Relaxed crystal structures

Ba2CdBi2 (Cmc21), relaxed in r2SCAN+rVV10:
{"group": "Cmc2_1", "cell": {"a": 5.01, "b": 18.64, "c": 8.425}, "sites": [["Ba", "4a", 0, 0.0283, 0], ["Ba", "4a", 0, 0.2063, 0.3294], ["Cd", "4a", 0, 0.4091, 0.1545], ["Bi", "4a", 0, 0.1697, 0.7387], ["Bi", "4a", 0, 0.4335, 0.7894]]}

PtCdBi (F-43m), relaxed in r2SCAN+rVV10:
{"group": "F-43m", "cell": {"a": 6.524}, "sites": [["Pt", "4a", 0, 0, 0], ["Cd", "4c", 0.25, 0.25, 0.25], ["Bi", "4d", 0.75, 0.75, 0.75]]}

Mg2CdBi2 (P3m1), relaxed in r2SCAN+rVV10:
{"group": "P3m1", "cell": {"a": 4.634, "c": 7.471}, "sites": [["Mg", "1a", 0, 0, 0], ["Mg", "1b", "1/3", "2/3", 0.3738], ["Cd", "1c", "2/3", "1/3", 0.7635], ["Bi", "1a", 0, 0, 0.5961], ["Bi", "1c", "2/3", "1/3", 0.1646]]}

Ba2Cd2Bi3 (C2/m), relaxed in r2SCAN+rVV10:
{"group": "C2/m", "cell": {"a": 18.307, "b": 4.963, "c": 13.694, "beta": 126.92}, "sites": [["Ba", "4i", 0.0962, 0, 0.438], ["Ba", "4i", 0.2384, 0, 0.8391], ["Cd", "4i", 0.0909, 0, 0.155], ["Cd", "4i", 0.4576, 0, 0.1916], ["Bi", "4i", 0.1143, 0, 0.958], ["Bi", "4i", 0.342, 0, 0.6913], ["Bi", "4i", 0.4127, 0, 0.3719]]}

KCd2Bi2 (P4/nmm), relaxed in r2SCAN+rVV10:
{"group": "P4/nmm", "origin": 2, "cell": {"a": 5.18, "c": 11.943}, "sites": [["K", "2c", 0.25, 0.25, 0.2523], ["Cd", "2a", 0.75, 0.25, 0], ["Cd", "2c", 0.25, 0.25, 0.6298], ["Bi", "2b", 0.75, 0.25, 0.5], ["Bi", "2c", 0.25, 0.25, 0.8704]]}

NaCd2Bi2 (P4/nmm), relaxed in r2SCAN+rVV10:
{"group": "P4/nmm", "origin": 2, "cell": {"a": 5.104, "c": 12.03}, "sites": [["Na", "2c", 0.25, 0.25, 0.2697], ["Cd", "2a", 0.75, 0.25, 0], ["Cd", "2c", 0.25, 0.25, 0.6331], ["Bi", "2b", 0.75, 0.25, 0.5], ["Bi", "2c", 0.25, 0.25, 0.8685]]}
